Relaxed structures: Fm-3m ScSe(100) on Fm-3m LiCl(100)

8 cells of ScSe(100) on 9 of LiCl(100), with [010] along [011]; the film is strained by −1.1% and −1.1% in the plane and +0.5% along its normal. The learned potential PET-MAD placed the film on the substrate, for up to three pairs of terminations. DFT then relaxed up to 6 Å on each side of the interface, with the rest of the substrate held and the rest of the film rigid, and the same atoms of each slab alone.

The interface (72 Cl, 72 Li, 40 Sc and 40 Se atoms), relaxed in r2SCAN+rVV10:
224
Lattice="10.7818 0 0 0 10.7818 0 0 0 46.08" pbc="T T F"
Cl 0.003 3.591 6.817
Cl 3.597 3.591 6.817
Cl 7.191 3.591 6.817
Cl 0.003 7.185 6.817
Cl 3.597 7.185 6.817
Cl 7.191 7.185 6.817
Cl 0.003 10.779 6.817
Cl 3.597 10.779 6.817
Cl 7.191 10.779 6.817
Li 1.8 1.8 6.993
Li 5.394 1.8 6.993
Li 8.988 1.8 6.993
Li 1.8 5.394 6.993
Li 5.394 5.394 6.993
Li 8.988 5.394 6.993
Li 1.8 8.988 6.993
Li 5.394 8.988 6.993
Li 8.988 8.988 6.993
Li 0.009 0.006 9.358
Li 3.603 0.006 9.358
Li 7.197 0.006 9.358
Cl 1.797 1.794 9.424
Cl 5.391 1.794 9.424
Cl 8.985 1.794 9.424
Li 0.009 3.6 9.358
Li 3.603 3.6 9.358
Li 7.197 3.6 9.358
Cl 1.797 5.388 9.424
Cl 5.391 5.388 9.424
Cl 8.985 5.388 9.424
Li 0.009 7.194 9.358
Li 3.603 7.194 9.358
Li 7.197 7.194 9.358
Cl 1.797 8.982 9.424
Cl 5.391 8.982 9.424
Cl 8.985 8.982 9.424
Cl 0 0 11.942
Cl 3.594 0 11.942
Cl 7.188 0 11.942
Li 1.797 1.797 11.942
Li 5.391 1.797 11.942
Li 8.985 1.797 11.942
Cl 0 3.594 11.942
Cl 3.594 3.594 11.942
Cl 7.188 3.594 11.942
Li 1.797 5.391 11.942
Li 5.391 5.391 11.942
Li 8.985 5.391 11.942
Cl 0 7.188 11.942
Cl 3.594 7.188 11.942
Cl 7.188 7.188 11.942
Li 1.797 8.985 11.942
Li 5.391 8.985 11.942
Li 8.985 8.985 11.942
Li 0 0 14.484
Li 3.594 0 14.484
Li 7.188 0 14.484
Cl 1.797 1.797 14.484
Cl 5.391 1.797 14.484
Cl 8.985 1.797 14.484
Li 0 3.594 14.484
Li 3.594 3.594 14.484
Li 7.188 3.594 14.484
Cl 1.797 5.391 14.484
Cl 5.391 5.391 14.484
Cl 8.985 5.391 14.484
Li 0 7.188 14.484
Li 3.594 7.188 14.484
Li 7.188 7.188 14.484
Cl 1.797 8.985 14.484
Cl 5.391 8.985 14.484
Cl 8.985 8.985 14.484
Cl 0 0 17.025
Cl 3.594 0 17.025
Cl 7.188 0 17.025
Li 1.797 1.797 17.025
Li 5.391 1.797 17.025
Li 8.985 1.797 17.025
Cl 0 3.594 17.025
Cl 3.594 3.594 17.025
Cl 7.188 3.594 17.025
Li 1.797 5.391 17.025
Li 5.391 5.391 17.025
Li 8.985 5.391 17.025
Cl 0 7.188 17.025
Cl 3.594 7.188 17.025
Cl 7.188 7.188 17.025
Li 1.797 8.985 17.025
Li 5.391 8.985 17.025
Li 8.985 8.985 17.025
Li 0 0 19.566
Li 3.594 0 19.566
Li 7.188 0 19.566
Cl 1.797 1.797 19.566
Cl 5.391 1.797 19.566
Cl 8.985 1.797 19.566
Li 0 3.594 19.566
Li 3.594 3.594 19.566
Li 7.188 3.594 19.566
Cl 1.797 5.391 19.566
Cl 5.391 5.391 19.566
Cl 8.985 5.391 19.566
Li 0 7.188 19.566
Li 3.594 7.188 19.566
Li 7.188 7.188 19.566
Cl 1.797 8.985 19.566
Cl 5.391 8.985 19.566
Cl 8.985 8.985 19.566
Cl 7.199 0.026 22.112
Cl 10.781 0.001 22.123
Li 9 1.78 22.057
Cl 3.606 3.606 22.086
Cl 7.217 3.566 22.122
Cl 10.755 3.581 22.113
Cl 0.025 7.198 22.11
Cl 3.567 7.216 22.122
Cl 7.175 7.175 22.087
Li 1.778 9.001 22.064
Cl 3.582 10.755 22.111
Li 1.813 1.813 22.155
Li 5.371 1.799 22.162
Li 1.799 5.372 22.161
Li 5.39 5.39 22.152
Li 8.984 5.411 22.162
Li 5.41 8.984 22.162
Li 8.969 8.969 22.154
Li 7.194 3.589 24.548
Li 3.587 7.196 24.546
Li 7.199 0.013 24.592
Li 10.779 -0.001 24.622
Cl 1.828 1.828 24.6
Li 3.608 3.609 24.647
Li 10.77 3.582 24.588
Li 0.013 7.2 24.593
Li 7.171 7.173 24.638
Cl 8.953 8.952 24.595
Li 3.58 10.77 24.589
Cl 5.381 1.795 24.673
Cl 1.794 5.381 24.676
Cl 5.392 5.389 24.654
Cl 8.988 5.401 24.68
Cl 5.401 8.988 24.683
Cl 9.037 1.74 24.976
Cl 1.74 9.037 24.955
Se 4.001 4.029 27.916
Se 6.711 6.74 27.923
Se 1.31 1.338 28.011
Se 6.697 1.339 28.015
Se 9.401 4.045 28.018
Se 1.311 6.726 28.012
Se 4.016 9.429 28.015
Se 9.403 9.431 28.012
Sc 4.009 1.348 28.449
Sc 9.389 1.354 28.357
Sc 1.32 4.037 28.448
Sc 9.393 6.732 28.446
Sc 1.325 9.417 28.364
Sc 6.703 9.421 28.446
Sc 6.689 4.05 28.469
Sc 4.021 6.718 28.47
Sc 4.016 4.043 30.744
Sc 6.697 6.723 30.748
Sc 1.318 1.344 30.784
Sc 6.696 1.343 30.796
Sc 9.396 4.044 30.798
Sc 1.318 6.724 30.795
Sc 4.016 9.422 30.797
Sc 9.396 9.422 30.785
Se 4.007 1.344 31.048
Se 9.399 1.341 31.006
Se 1.317 4.034 31.047
Se 9.397 6.733 31.047
Se 1.314 9.426 31.009
Se 6.707 9.423 31.046
Se 6.704 4.036 31.058
Se 4.009 6.73 31.058
Se 1.314 1.343 33.7
Sc 4.01 1.343 33.7
Se 6.705 1.343 33.7
Sc 9.401 1.343 33.7
Sc 1.314 4.038 33.7
Se 4.01 4.038 33.7
Sc 6.705 4.038 33.7
Se 9.401 4.038 33.7
Se 1.314 6.734 33.7
Sc 4.01 6.734 33.7
Se 6.705 6.734 33.7
Sc 9.401 6.734 33.7
Sc 1.314 9.429 33.7
Se 4.01 9.429 33.7
Sc 6.705 9.429 33.7
Se 9.401 9.429 33.7
Se 4.005 1.333 36.352
Se 9.396 1.333 36.352
Se 1.31 4.029 36.352
Se 6.701 4.029 36.352
Se 4.005 6.724 36.352
Se 9.396 6.724 36.352
Se 1.31 9.419 36.352
Se 6.701 9.419 36.352
Sc 1.311 1.333 36.507
Sc 6.702 1.333 36.507
Sc 4.006 4.028 36.507
Sc 9.397 4.028 36.507
Sc 1.311 6.724 36.507
Sc 6.702 6.724 36.507
Sc 4.006 9.419 36.507
Sc 9.397 9.419 36.507
Sc 4.003 1.339 38.925
Sc 9.394 1.339 38.925
Sc 1.308 4.034 38.925
Sc 6.699 4.034 38.925
Sc 4.003 6.73 38.925
Sc 9.394 6.73 38.925
Sc 1.308 9.425 38.925
Sc 6.699 9.425 38.925
Se 1.307 1.337 39.305
Se 6.698 1.337 39.305
Se 4.003 4.033 39.305
Se 9.394 4.033 39.305
Se 1.307 6.728 39.305
Se 6.698 6.728 39.305
Se 4.003 9.424 39.305
Se 9.394 9.424 39.305

The strained slab of Fm-3m ScSe(100) alone (40 Sc and 40 Se atoms), relaxed in r2SCAN+rVV10:
80
Lattice="10.7818 0 0 0 10.7818 0 0 0 25.6" pbc="T T F"
Se 1.312 1.345 7.073
Se 6.703 1.345 7.074
Se 4.008 4.041 7.074
Se 9.398 4.041 7.073
Se 1.312 6.736 7.074
Se 6.703 6.736 7.073
Se 4.008 9.431 7.073
Se 9.398 9.431 7.074
Sc 4.007 1.345 7.558
Sc 9.398 1.345 7.558
Sc 1.312 4.041 7.558
Sc 6.703 4.041 7.558
Sc 4.008 6.736 7.558
Sc 9.398 6.736 7.558
Sc 1.312 9.431 7.558
Sc 6.703 9.431 7.558
Sc 1.313 1.346 9.878
Sc 6.704 1.346 9.879
Sc 4.009 4.041 9.878
Sc 9.4 4.041 9.878
Sc 1.313 6.737 9.879
Sc 6.704 6.737 9.878
Sc 4.009 9.432 9.878
Sc 9.4 9.432 9.879
Se 4.009 1.346 10.156
Se 9.4 1.346 10.156
Se 1.313 4.042 10.156
Se 6.704 4.042 10.156
Se 4.009 6.737 10.156
Se 9.4 6.737 10.156
Se 1.313 9.432 10.156
Se 6.704 9.432 10.156
Se 1.315 1.351 12.809
Sc 4.011 1.351 12.809
Se 6.706 1.351 12.809
Sc 9.401 1.351 12.809
Sc 1.315 4.046 12.809
Se 4.011 4.046 12.809
Sc 6.706 4.046 12.809
Se 9.401 4.046 12.809
Se 1.315 6.742 12.809
Sc 4.011 6.742 12.809
Se 6.706 6.742 12.809
Sc 9.401 6.742 12.809
Sc 1.315 9.437 12.809
Se 4.011 9.437 12.809
Sc 6.706 9.437 12.809
Se 9.401 9.437 12.809
Se 4.006 1.341 15.461
Se 9.397 1.341 15.461
Se 1.31 4.037 15.461
Se 6.701 4.037 15.461
Se 4.006 6.732 15.461
Se 9.397 6.732 15.461
Se 1.31 9.428 15.461
Se 6.701 9.428 15.461
Sc 1.312 1.341 15.617
Sc 6.703 1.341 15.617
Sc 4.007 4.036 15.617
Sc 9.398 4.036 15.617
Sc 1.312 6.732 15.617
Sc 6.703 6.732 15.617
Sc 4.007 9.427 15.617
Sc 9.398 9.427 15.617
Sc 4.004 1.347 18.034
Sc 9.395 1.347 18.034
Sc 1.309 4.042 18.034
Sc 6.7 4.042 18.034
Sc 4.004 6.738 18.034
Sc 9.395 6.738 18.034
Sc 1.309 9.433 18.034
Sc 6.7 9.433 18.034
Se 1.308 1.345 18.415
Se 6.699 1.345 18.415
Se 4.004 4.041 18.415
Se 9.395 4.041 18.415
Se 1.308 6.736 18.415
Se 6.699 6.736 18.415
Se 4.004 9.432 18.415
Se 9.395 9.432 18.415
